Relaxed structures from a DFT study of the reaction Si-CH3 + H2 → Si-H + CH4 of one molecule with one Si-CH3 bond in organosilicate glass (SiCOH) with two methyl groups to three Si (modelled as Si27C18O45H54)

They can include metastable forms, forms that only their symmetry keeps from distorting, and reference structures, such as a clean host or a free molecule. Many lattices were held, and may come from another functional. Learned potentials proposed many of the starting structures, and made any amorphous part.

A cell of the film after the reaction, with the volatile product taken out (17 C, 52 H, 45 O and 27 Si atoms), relaxed in r2SCAN+rVV10:
141
Lattice="12.579 0.0609 0.2249 0.062 11.8359 0.0011 0.2299 -0.0009 12.4264" pbc="T T T"
H 7.563 8.204 0.23
O 1.014 9.429 0.229
H 10.43 2.401 0.265
C 11.478 2.715 0.304
C 6.669 8.827 0.341
O 8.211 11.245 0.281
Si 2.607 9.144 0.37
O 12.312 11.824 0.383
Si 4.431 11.719 0.471
H 9.069 5.915 0.604
O 3.339 10.558 0.687
O 3.771 1.283 1.031
H 5.948 8.276 0.952
Si 2.31 1.978 1.063
H 5.722 6.038 1.124
C 10.87 9.479 1.108
Si 7.098 10.428 1.146
Si 12.445 10.403 1.142
H 10.698 6.202 1.241
H 11.724 2.93 1.35
H 2.486 3.413 1.313
H 5.544 4.29 1.349
O 5.781 11.382 1.283
H 9.946 4.611 1.419
C 9.751 5.687 1.431
H 10.041 10.108 1.437
H 2.429 7.009 1.579
H 10.917 8.593 1.747
C 5.318 5.268 1.788
H 4.232 5.378 1.815
C 2.891 7.984 1.768
H 3.949 7.822 1.992
O 1.38 1.333 2.211
O 0.337 10.729 2.442
H 9.095 1.76 2.516
O 7.7 10.195 2.638
H 2.427 8.403 2.668
Si 9.012 6.167 3.041
O 8.56 7.725 2.999
Si 0.549 0.318 3.152
O 7.7 5.24 3.331
Si 6.073 5.333 3.462
C 8.934 1.599 3.589
H 2.77 4.866 3.576
H 8.532 0.589 3.706
O 11.73 1.1 3.738
Si 8.258 9.145 3.744
H 10.583 9.945 3.826
H 8.175 2.317 3.918
H 1.147 5.309 4.138
O 5.549 4.064 4.325
O 10.086 5.949 4.257
O 5.699 6.7 4.29
C 2.192 5.196 4.445
O 1.421 0.03 4.484
Si 10.51 1.862 4.487
O 10.872 3.456 4.544
C 9.785 9.765 4.552
H 2.573 6.177 4.748
O 7.078 8.885 4.854
H 9.622 10.685 5.118
H 5.127 1.203 5.208
O 2.016 2.474 5.21
Si 10.378 4.783 5.339
H 10.141 8.999 5.252
Si 6.439 7.534 5.474
H 6.797 1.606 5.64
Si 1.682 0.994 5.755
Si 2.358 3.963 5.796
C 5.748 1.759 5.916
Si 5.384 3.553 5.869
O 10.445 1.335 6.038
O 7.637 6.639 6.104
O 9.033 4.433 6.185
O 3.877 3.928 6.39
O 11.554 5.266 6.353
H 7.48 10.94 6.416
O 2.9 0.448 6.657
O 0.362 0.987 6.674
O 5.391 7.861 6.652
O 6.44 4.368 6.81
H 5.603 1.327 6.908
Si 7.81 5.231 6.918
O 1.302 4.254 7.011
H 12.631 7.875 6.992
H 11.664 9.353 6.952
O 4.22 10.093 7.23
H 8.526 0.158 7.317
Si 11.456 1.514 7.293
H 8.871 10.25 7.269
C 8.093 11.02 7.319
Si 12.3 4.494 7.598
C 12.09 8.592 7.617
Si 3.054 11.086 7.738
O 11.536 3.057 7.759
O 1.653 10.304 7.779
Si 4.972 8.817 7.88
H 11.261 8.066 8.1
O 10.918 0.56 8.479
Si 0.6 9.383 8.602
C 8.19 5.577 8.682
O 6.261 9.345 8.712
H 4.163 2.741 8.756
H 9.022 6.285 8.759
Si 7.058 10.775 8.805
O 5.933 0.172 8.931
O 3.987 8.014 8.866
H 8.459 4.667 9.228
C 12.146 5.369 9.201
H 7.325 6.034 9.175
H 12.668 6.328 9.223
O 3.405 11.655 9.214
H 2.566 5.394 9.463
H 11.096 5.532 9.462
O 1.434 8.348 9.538
Si 4.643 0.599 9.83
C 4.373 2.413 9.78
O 12.267 10.413 9.766
H 8.1 1.976 9.931
Si 11.535 11.843 9.903
H 12.587 4.731 9.976
Si 2.878 7.769 10.031
H 5.243 2.971 10.139
O 7.941 10.734 10.171
H 3.507 2.68 10.394
C 2.772 5.966 10.373
O 12.509 1.125 10.48
H 3.724 5.609 10.782
O 10.291 11.669 10.91
C 8.067 1.668 10.982
H 1.986 5.742 11.104
Si 8.695 11.759 11.187
O 4.933 0.038 11.326
H 7.041 1.794 11.341
O 3.36 8.57 11.367
H 8.704 2.351 11.553
H 6.465 8.978 11.773
Si 12.793 1.385 12.064
O 1.785 1.736 12.057
H 11.805 3.643 12.159
H 10.888 9.155 12.509

A cell of the film after the gas was taken out (18 C, 54 H, 45 O and 27 Si atoms), relaxed in r2SCAN+rVV10:
144
Lattice="12.579 0.0609 0.2249 0.062 11.8359 0.0011 0.2299 -0.0009 12.4264" pbc="T T T"
O 0.933 9.637 0.156
H 7.337 8.166 0.33
O 8.161 11.161 0.316
H 2.905 4.214 0.423
C 6.479 8.84 0.427
Si 2.475 9.176 0.363
O 12.019 11.889 0.43
Si 4.343 11.715 0.512
H 9.019 5.877 0.703
O 3.354 10.473 0.774
Si 2.166 1.953 1.028
O 3.626 1.246 1.079
H 5.727 8.347 1.051
C 10.821 9.386 1.115
Si 12.3 10.46 1.138
H 11.576 2.94 1.245
C 2.335 3.764 1.24
H 5.991 6.092 1.166
Si 6.997 10.433 1.193
H 1.351 4.242 1.284
H 10.648 6.17 1.333
O 5.736 11.466 1.286
H 5.512 4.397 1.353
H 2.143 6.976 1.438
C 9.698 5.667 1.537
H 9.935 9.927 1.451
H 9.885 4.59 1.556
H 4.359 5.688 1.713
C 2.585 7.938 1.722
C 5.409 5.4 1.782
H 10.968 8.514 1.759
H 3.618 7.762 2.035
O 1.207 1.363 2.186
H 2.854 3.971 2.179
O 0.188 10.762 2.446
H 8.999 1.814 2.51
H 2.042 8.313 2.597
O 7.589 10.201 2.688
Si 8.961 6.192 3.136
O 8.483 7.74 3.054
Si 0.412 0.353 3.152
O 7.669 5.248 3.471
Si 6.038 5.378 3.507
C 8.818 1.659 3.58
H 8.411 0.65 3.695
O 11.601 1.128 3.782
Si 8.181 9.168 3.791
H 10.497 10.004 3.836
H 8.058 2.382 3.895
H 2.797 5.348 3.893
H 1.042 5.31 4.172
O 5.417 4.11 4.309
O 5.65 6.733 4.342
O 10.038 6.019 4.357
O 1.326 0.08 4.461
Si 10.381 1.911 4.506
O 10.759 3.502 4.57
C 9.712 9.811 4.572
C 2.019 5.36 4.661
O 7.028 8.91 4.926
H 9.539 10.727 5.142
H 4.969 1.232 5.165
O 1.921 2.534 5.197
H 2.093 6.324 5.178
H 10.087 9.049 5.266
Si 10.307 4.818 5.411
Si 6.361 7.57 5.541
H 6.651 1.601 5.579
Si 1.563 1.05 5.732
C 5.609 1.771 5.87
Si 5.272 3.57 5.851
Si 2.244 3.993 5.871
O 10.283 1.396 6.058
O 7.529 6.675 6.225
O 8.965 4.485 6.262
O 3.781 3.952 6.414
O 11.504 5.247 6.423
H 7.349 10.999 6.453
O 0.22 1.05 6.612
O 2.752 0.498 6.668
O 5.268 7.928 6.664
O 6.352 4.36 6.782
H 5.467 1.335 6.861
H 12.646 7.888 6.926
H 11.618 9.325 6.879
Si 7.703 5.234 6.977
O 1.206 4.176 7.126
Si 11.32 1.527 7.297
O 4.051 10.138 7.261
H 8.737 10.306 7.306
H 8.39 0.213 7.362
C 7.959 11.074 7.359
C 12.049 8.566 7.543
Si 12.202 4.462 7.686
O 11.399 3.046 7.844
O 1.494 10.383 7.844
Si 2.902 11.151 7.768
Si 4.829 8.869 7.894
H 11.224 7.991 7.974
O 10.813 0.509 8.44
Si 0.466 9.373 8.593
O 6.106 9.406 8.733
H 4.135 2.834 8.847
C 8.013 5.485 8.772
Si 6.914 10.827 8.839
H 8.805 6.223 8.928
O 3.86 8.032 8.865
O 5.8 0.234 8.965
O 3.269 11.741 9.229
H 8.309 4.552 9.261
C 12.038 5.363 9.273
H 7.109 5.858 9.266
H 12.551 6.327 9.275
H 2.451 5.408 9.469
H 10.985 5.521 9.526
O 1.308 8.343 9.53
O 12.051 10.323 9.754
Si 4.511 0.648 9.874
C 4.275 2.469 9.871
Si 11.391 11.79 9.875
Si 2.756 7.786 10.031
H 7.914 2.027 10.116
H 12.483 4.747 10.062
O 7.78 10.759 10.212
H 5.132 2.997 10.303
O 12.411 1.027 10.445
H 3.377 2.731 10.438
C 2.673 5.981 10.375
H 3.641 5.636 10.756
O 10.142 11.694 10.878
C 7.898 1.652 11.145
H 1.911 5.748 11.125
Si 8.567 11.747 11.238
O 4.782 0.038 11.354
O 3.227 8.596 11.362
H 6.872 1.726 11.519
H 8.519 2.312 11.759
H 6.282 8.993 11.856
Si 12.665 1.357 12.021
O 1.681 1.575 12.024
H 11.966 3.734 12.094
H 10.613 2.637 12.399
H 10.863 9.037 12.52
C 11.678 2.803 12.591

A cell of the film with the gas or its products, at a minimum along the reaction's path (18 C, 56 H, 45 O and 27 Si atoms), relaxed in r2SCAN+rVV10:
146
Lattice="12.1381 -0.1756 0.0355 -0.1779 12.2876 0.3125 0.0369 0.3095 12.2571" pbc="T T T"
O 1.124 7.362 0.201
H 10.798 5.229 0.31
H 4.006 9.645 0.616
C 4.457 10.643 0.553
O 1.951 11.871 0.636
H 9.301 3.2 0.663
C 9.867 2.284 0.845
H 9.155 1.47 1.021
Si 10.677 9.388 1.013
H 5.461 10.596 0.982
O 4.147 1.089 1.057
O 7.117 4.604 1.128
Si 5.542 1.851 1.292
H 11.99 4.383 1.295
C 11.334 5.255 1.264
O 4.616 6.858 1.26
O 11.738 10.606 1.271
H 8.301 8.964 1.365
H 8.636 10.703 1.356
Si 3.369 11.858 1.401
Si 0.149 6.978 1.451
O 11.258 8.042 1.696
C 9.012 9.731 1.692
O 6.666 0.787 1.799
H 10.436 2.426 1.77
H 10.592 5.159 2.064
O 5.439 3.04 2.398
Si 6.537 4.244 2.629
O 1.069 6.804 2.779
Si 4.942 6.852 2.834
H 9.006 9.738 2.785
O 3.143 11.521 2.974
Si 7.051 -0.022 3.146
O 5.763 5.528 3.244
O 5.845 8.152 3.198
O 6.431 10.719 3.24
O 8.651 0.059 3.354
H 8.465 2.905 3.371
O 2.171 9.121 3.357
H 11.475 11.902 3.559
O 3.564 6.883 3.672
C 7.89 3.751 3.76
Si 2.094 7.551 3.767
H 8.577 4.588 3.923
H 0.54 1.498 3.963
Si 5.866 9.477 4.116
H 10.93 10.332 4.126
Si 2.934 10.361 4.068
H 2.184 2.123 4.151
H 0.804 3.218 4.308
O 6.3 0.593 4.439
H 10.865 6.048 4.372
C 11.054 11.379 4.421
C 1.156 2.202 4.524
O 4.37 9.829 4.614
H 7.486 3.456 4.733
H 10.754 7.769 4.76
Si 9.447 12.075 4.959
C 10.875 6.771 5.194
H 11.789 11.396 5.232
O 1.574 7.43 5.283
O 2.117 10.904 5.343
O 9.753 1.213 5.418
O 6.802 9.261 5.413
H 10.008 6.574 5.833
O 4.181 0.19 5.939
O 8.726 10.991 5.936
Si 5.776 0.421 5.98
H 10.105 4.213 6.035
H 6.973 6.603 6.09
Si 0.304 6.847 6.12
Si 1.123 1.919 6.345
H 7.048 5.95 6.443
H 5.701 2.81 6.497
O 0.651 5.302 6.503
Si 7.428 10.252 6.564
H 3.771 5.6 6.714
Si 2.659 11.671 6.689
O 1.718 0.475 6.787
Si 10.168 1.908 6.833
C 9.672 3.677 6.883
H 8.59 3.826 6.869
O 6.315 11.386 6.94
O 11.77 1.802 7.02
C 6.133 1.923 6.973
O 2.017 3.088 7.048
H 7.206 2.073 7.115
Si 1.696 4.599 7.548
O 0.193 7.75 7.459
C 3.268 5.548 7.686
H 8.628 8.482 7.679
H 10.073 4.128 7.798
H 3.69 9.726 7.752
O 9.422 1.083 8.019
H 5.675 1.823 7.964
H 3.084 6.572 8.028
C 7.881 9.215 8
C 2.97 10.493 8.058
H 3.953 5.074 8.4
H 7.003 8.67 8.357
H 2.043 9.997 8.358
H 8.305 9.791 8.827
H 3.37 11.009 8.937
O 0.892 4.524 8.962
H 9.742 6.936 9.026
Si -0.086 7.952 9.036
O 11.772 9.371 9.279
Si 9.448 0.443 9.504
H 7.222 4.281 9.619
H 10.857 5.706 9.648
H 6.982 11.849 9.645
C 10.621 6.774 9.66
O 1.279 7.564 9.831
O 10.1 11.328 9.755
H 2.129 1.846 10.027
H 3.376 3.097 10.179
H 6.417 7.766 10.23
H 7.198 1.074 10.26
Si 11.233 10.383 10.404
C 7.549 12.419 10.389
O 10.204 1.465 10.509
Si 1.151 4.049 10.495
H 8.155 5.516 10.476
C 2.429 2.735 10.595
C 7.731 4.512 10.563
H 8.556 3.802 10.677
H 10.346 7.063 10.68
O 0.298 11.476 10.977
O 11.849 3.416 11.136
Si 1.884 6.959 11.197
O 3.469 7.27 11.191
O 1.633 5.369 11.322
C 6.233 7.976 11.288
H 7.545 11.853 11.328
H 6.013 9.043 11.391
H 2.618 2.437 11.629
O 5.222 5.345 11.649
O 10.605 9.521 11.64
Si 11.034 2.142 11.725
H 4.578 11.209 11.747
H 7.162 7.768 11.834
Si 6.528 4.41 11.947
Si 4.869 6.919 11.925
O 6.055 2.852 12.154
O 12.129 1.086 12.295
Si 0.448 12.076 12.488

A cell of the film with the gas or its products, at a minimum along the reaction's path (18 C, 56 H, 45 O and 27 Si atoms), relaxed in r2SCAN+rVV10:
146
Lattice="12.1381 -0.1756 0.0355 -0.1779 12.2876 0.3125 0.0369 0.3095 12.2571" pbc="T T T"
O 0.022 1.006 0.058
O 1.074 7.419 0.196
H 10.788 5.246 0.321
H 4.06 9.688 0.64
C 4.516 10.685 0.605
O 1.997 11.892 0.694
H 9.3 3.169 0.754
C 9.913 2.284 0.938
Si 10.664 9.472 0.972
H 5.512 10.624 1.049
O 4.196 1.131 1.084
H 9.243 1.445 1.154
O 7.192 4.627 1.161
O 4.959 7.076 1.181
Si 5.589 1.896 1.324
C 11.3 5.308 1.285
H 8.258 9.15 1.261
O 11.761 10.646 1.276
H 8.675 10.873 1.315
H 11.966 4.445 1.359
Si 0.092 7.049 1.446
Si 3.421 11.899 1.448
C 8.998 9.873 1.624
O 11.178 8.098 1.655
H 10.502 2.474 1.841
O 6.704 0.829 1.854
H 10.539 5.229 2.07
O 5.477 3.091 2.423
Si 6.571 4.3 2.652
H 8.974 9.844 2.716
O 1.014 6.92 2.776
Si 5.047 6.962 2.782
O 3.206 11.582 3.029
Si 7.064 0.05 3.226
O 5.776 5.594 3.218
O 5.927 8.205 3.343
O 3.575 6.984 3.439
O 2.148 9.216 3.385
O 6.433 10.787 3.371
O 8.661 0.108 3.462
H 8.478 2.978 3.473
H 11.466 11.879 3.632
Si 2.118 7.624 3.707
C 7.892 3.831 3.83
H 8.575 4.671 3.997
H 0.389 1.578 4.101
Si 2.94 10.425 4.116
H 2.102 2.015 4.194
Si 5.873 9.54 4.241
H 10.866 10.329 4.202
H 0.862 3.259 4.407
H 10.949 6.085 4.433
O 6.305 0.717 4.49
C 11.038 11.37 4.499
C 1.11 2.212 4.618
H 10.893 7.823 4.749
O 4.351 9.847 4.683
H 7.46 3.555 4.796
Si 9.463 12.117 5.059
C 10.996 6.841 5.223
O 1.72 7.405 5.251
H 11.787 11.354 5.298
O 2.123 10.986 5.384
O 9.806 1.256 5.505
O 6.767 9.367 5.579
H 6.884 6.279 5.789
H 10.138 6.696 5.888
O 4.169 0.3 5.96
Si 5.757 0.571 6.023
H 10.208 4.26 6.041
Si 0.438 6.904 6.126
O 8.73 11.061 6.067
Si 1.126 1.948 6.443
H 5.616 2.959 6.516
O 0.732 5.361 6.556
Si 7.394 10.396 6.684
Si 2.68 11.737 6.734
H 8.656 3.935 6.832
H 3.849 5.577 6.835
O 1.723 0.503 6.883
Si 10.191 1.983 6.913
C 9.733 3.76 6.89
C 6.829 6.27 6.879
C 6.079 2.091 6.998
O 6.307 11.559 7.02
O 11.787 1.847 7.15
H 7.148 2.276 7.128
O 2.045 3.117 7.113
H 6.535 5.276 7.225
H 6.09 7.003 7.205
H 7.806 6.525 7.295
O 0.376 7.854 7.44
Si 1.736 4.629 7.619
H 3.784 9.793 7.724
H 10.11 4.233 7.804
C 3.322 5.549 7.794
H 7.709 9.646 7.902
H 5.634 1.988 7.994
O 9.4 1.216 8.109
H 3.148 6.581 8.116
C 3.068 10.546 8.072
H 2.163 10.033 8.407
H 3.983 5.072 8.528
H 9.808 7.171 8.946
H 3.502 11.059 8.938
O 0.895 4.554 9.01
Si 0.027 8.031 9.008
O 11.92 9.448 9.289
H 10.848 5.815 9.438
Si 9.489 0.459 9.538
C 10.678 6.89 9.55
H 7.316 4.228 9.662
O 10.22 11.405 9.663
H 7.059 11.775 9.654
O 1.348 7.576 9.843
H 6.202 7.738 9.877
H 2.135 1.879 10.092
H 3.368 3.144 10.247
H 7.232 0.936 10.367
Si 11.319 10.466 10.377
C 7.616 12.317 10.425
Si 1.134 4.078 10.546
H 8.188 5.547 10.452
O 10.208 1.431 10.618
C 7.808 4.531 10.595
H 10.43 7.097 10.597
C 2.421 2.773 10.658
H 8.662 3.865 10.747
C 6.168 8.032 10.931
H 5.894 9.091 10.979
O 0.362 11.555 10.999
O 11.825 3.438 11.165
Si 1.884 6.982 11.242
O 3.467 7.267 11.31
H 7.179 7.931 11.342
H 7.655 11.688 11.322
O 1.602 5.398 11.381
O 10.63 9.623 11.595
H 2.608 2.482 11.694
O 5.312 5.406 11.674
Si 11.054 2.154 11.795
H 4.658 11.27 11.807
Si 4.963 6.995 11.859
Si 6.601 4.448 11.976
O 6.109 2.894 12.186
Si 0.499 12.123 12.522

A cell of the film after the reaction, with the volatile product taken out (17 C, 52 H, 45 O and 27 Si atoms), relaxed in r2SCAN+rVV10:
141
Lattice="12.1381 -0.1756 0.0355 -0.1779 12.2876 0.3125 0.0369 0.3095 12.2571" pbc="T T T"
O 0.011 1.003 0.066
O 1.067 7.413 0.203
H 10.781 5.243 0.338
H 4.056 9.694 0.646
C 4.512 10.691 0.608
H 9.298 3.18 0.744
O 1.99 11.894 0.702
C 9.903 2.289 0.932
Si 10.661 9.466 0.979
O 4.187 1.139 1.083
H 9.225 1.456 1.146
H 5.508 10.632 1.053
O 7.19 4.629 1.151
O 4.959 7.066 1.176
Si 5.585 1.897 1.321
C 11.297 5.303 1.3
H 8.254 9.15 1.263
O 11.758 10.642 1.283
H 8.676 10.871 1.312
H 11.963 4.441 1.369
Si 0.09 7.045 1.457
Si 3.417 11.905 1.451
C 8.995 9.872 1.625
O 11.176 8.095 1.667
O 6.695 0.825 1.85
H 10.49 2.475 1.838
H 10.539 5.222 2.088
O 5.481 3.093 2.419
Si 6.576 4.302 2.645
H 8.967 9.848 2.718
O 1.016 6.92 2.784
Si 5.05 6.96 2.777
O 3.211 11.587 3.032
Si 7.063 0.057 3.226
O 5.787 5.596 3.216
O 5.922 8.213 3.326
H 8.502 2.99 3.434
O 3.579 6.976 3.435
O 2.163 9.215 3.376
O 6.445 10.79 3.385
O 8.661 0.129 3.455
H 11.463 11.893 3.625
Si 2.127 7.624 3.706
C 7.907 3.828 3.81
H 8.58 4.674 3.987
H 0.422 1.575 4.083
Si 2.947 10.425 4.114
H 2.116 2.074 4.195
Si 5.878 9.536 4.24
H 10.868 10.341 4.194
H 0.83 3.272 4.4
H 10.967 6.07 4.444
O 6.302 0.73 4.485
C 11.037 11.381 4.492
C 1.114 2.234 4.61
H 10.91 7.811 4.74
O 4.358 9.852 4.685
H 7.485 3.528 4.773
Si 9.46 12.126 5.051
C 11.013 6.835 5.225
O 1.733 7.417 5.253
H 11.785 11.368 5.29
O 2.124 10.98 5.381
O 9.806 1.259 5.506
O 6.772 9.34 5.577
O 4.162 0.312 5.948
H 10.155 6.697 5.892
Si 5.752 0.568 6.016
H 10.181 4.267 6.049
O 8.72 11.064 6.048
Si 0.456 6.91 6.13
Si 1.127 1.961 6.433
H 5.646 2.955 6.556
O 0.76 5.369 6.561
Si 7.391 10.388 6.67
Si 2.676 11.744 6.726
O 1.713 0.509 6.863
Si 10.191 1.986 6.914
C 9.719 3.761 6.901
H 8.64 3.93 6.857
H 3.892 5.569 6.88
C 6.092 2.067 7.017
O 6.292 11.541 6.995
O 11.789 1.869 7.142
O 2.056 3.118 7.111
H 7.163 2.228 7.155
O 0.387 7.861 7.442
Si 1.754 4.629 7.626
H 3.782 9.81 7.729
H 10.106 4.231 7.812
C 3.345 5.538 7.828
H 7.718 9.656 7.895
H 5.642 1.949 8.01
O 9.411 1.208 8.109
C 3.069 10.566 8.074
H 3.171 6.568 8.155
H 2.165 10.058 8.419
H 3.986 5.051 8.573
H 9.812 7.15 8.908
H 3.508 11.088 8.931
O 0.903 4.55 9.011
Si 0.026 8.03 9.008
O 11.921 9.446 9.296
H 10.853 5.813 9.447
Si 9.485 0.45 9.538
C 10.673 6.889 9.535
H 7.053 11.777 9.634
H 7.313 4.253 9.65
O 10.212 11.392 9.672
O 1.339 7.567 9.85
H 6.148 7.784 9.86
H 2.131 1.873 10.096
H 3.365 3.135 10.257
H 7.224 0.935 10.35
Si 11.316 10.459 10.385
C 7.606 12.315 10.41
Si 1.131 4.071 10.547
H 8.213 5.535 10.469
O 10.2 1.42 10.623
C 7.809 4.525 10.589
H 10.403 7.114 10.573
C 2.417 2.766 10.664
H 8.647 3.837 10.731
C 6.149 8.042 10.924
H 5.888 9.101 11.015
O 0.355 11.555 11.006
O 11.818 3.43 11.157
Si 1.875 6.974 11.249
O 3.457 7.258 11.314
H 7.17 7.917 11.303
H 7.635 11.683 11.306
O 1.591 5.39 11.388
O 10.632 9.613 11.604
H 2.6 2.473 11.701
O 5.312 5.405 11.66
Si 11.046 2.15 11.794
H 4.655 11.273 11.809
Si 4.957 6.992 11.854
Si 6.599 4.446 11.968
O 6.104 2.893 12.181
Si 0.492 12.122 12.529

A cell of the film after the reaction, with the volatile product taken out (17 C, 52 H, 45 O and 27 Si atoms), relaxed in r2SCAN+rVV10:
141
Lattice="12.1381 -0.1756 0.0355 -0.1779 12.2876 0.3125 0.0369 0.3095 12.2571" pbc="T T T"
O 0.014 1.003 0.08
O 1.058 7.413 0.205
H 10.769 5.24 0.338
C 4.512 10.691 0.626
H 9.298 3.178 0.75
H 4.064 9.691 0.665
O 1.985 11.881 0.715
C 9.899 2.285 0.938
Si 10.648 9.467 0.967
O 4.173 1.136 1.098
H 9.218 1.453 1.146
H 5.509 10.639 1.07
O 7.186 4.618 1.153
O 5.007 7.086 1.158
H 8.238 9.156 1.244
Si 5.569 1.899 1.331
C 11.287 5.301 1.299
O 11.746 10.638 1.281
H 8.664 10.877 1.298
H 11.957 4.44 1.367
Si 0.075 7.046 1.454
Si 3.409 11.9 1.467
C 8.98 9.875 1.61
O 11.154 8.091 1.653
H 10.482 2.465 1.846
O 6.684 0.83 1.863
H 10.532 5.218 2.089
O 5.465 3.099 2.425
Si 6.567 4.302 2.647
H 8.951 9.849 2.702
O 0.997 6.929 2.784
Si 5.058 6.97 2.761
O 3.203 11.587 3.05
Si 7.052 0.06 3.237
O 5.781 5.603 3.208
O 5.921 8.216 3.338
H 8.484 2.984 3.446
O 3.572 6.986 3.384
O 2.146 9.22 3.386
O 6.429 10.795 3.397
O 8.651 0.127 3.462
H 11.447 11.87 3.634
Si 2.123 7.625 3.694
C 7.892 3.826 3.817
H 8.569 4.67 3.994
H 0.468 1.558 4.078
Si 2.935 10.424 4.13
H 2.149 2.095 4.217
H 10.847 10.33 4.229
Si 5.868 9.538 4.252
H 0.834 3.264 4.403
O 6.297 0.734 4.5
H 10.976 6.088 4.453
C 11.022 11.374 4.511
C 1.137 2.231 4.617
O 4.345 9.844 4.696
H 7.465 3.531 4.78
H 10.931 7.828 4.755
Si 9.448 12.13 5.063
C 11.032 6.849 5.236
O 1.759 7.395 5.245
H 11.771 11.369 5.309
O 2.114 10.974 5.4
O 9.799 1.268 5.508
O 6.763 9.348 5.589
H 10.177 6.715 5.908
O 4.149 0.314 5.953
Si 5.739 0.572 6.028
H 10.178 4.281 6.049
Si 0.479 6.913 6.131
O 8.703 11.079 6.066
Si 1.13 1.964 6.44
H 5.647 2.963 6.553
O 0.767 5.373 6.575
Si 7.377 10.396 6.685
Si 2.668 11.745 6.74
O 1.704 0.509 6.881
Si 10.189 1.999 6.912
C 9.712 3.773 6.898
H 8.633 3.938 6.85
H 3.897 5.569 6.899
C 6.077 2.074 7.027
O 6.274 11.545 7.013
O 11.787 1.884 7.133
O 2.06 3.119 7.12
H 7.149 2.226 7.179
O 0.427 7.875 7.437
Si 1.759 4.628 7.639
H 3.745 9.791 7.739
H 10.094 4.243 7.812
C 3.349 5.536 7.847
H 7.706 9.662 7.909
H 5.612 1.968 8.014
O 9.415 1.224 8.113
C 3.067 10.574 8.094
H 3.172 6.566 8.174
H 2.158 10.101 8.474
H 3.989 5.05 8.593
H 9.836 7.141 8.849
H 3.549 11.094 8.929
O 0.905 4.545 9.021
Si 0.043 8.037 9
O 11.935 9.453 9.291
H 10.872 5.819 9.434
Si 9.493 0.454 9.536
C 10.682 6.895 9.501
H 7.3 4.275 9.649
H 7.059 11.784 9.63
O 10.221 11.398 9.656
H 6.123 7.77 9.818
O 1.345 7.568 9.855
H 2.142 1.882 10.084
H 7.234 0.941 10.348
H 3.373 3.142 10.287
Si 11.321 10.466 10.377
C 7.613 12.319 10.408
H 8.258 5.493 10.5
H 10.386 7.134 10.529
O 10.21 1.413 10.629
Si 1.133 4.07 10.558
C 7.807 4.5 10.594
C 2.419 2.764 10.673
H 8.614 3.771 10.717
C 6.141 8.036 10.881
H 5.883 9.097 10.967
O 0.354 11.56 11.009
O 11.821 3.428 11.17
H 7.168 7.914 11.243
Si 1.875 6.975 11.257
O 3.456 7.261 11.332
H 7.639 11.687 11.303
O 1.594 5.391 11.396
O 10.626 9.619 11.59
H 2.587 2.451 11.707
O 5.316 5.407 11.656
Si 11.048 2.147 11.804
Si 4.967 6.996 11.842
H 4.652 11.274 11.827
Si 6.594 4.437 11.97
O 6.085 2.89 12.188
Si 0.488 12.119 12.535
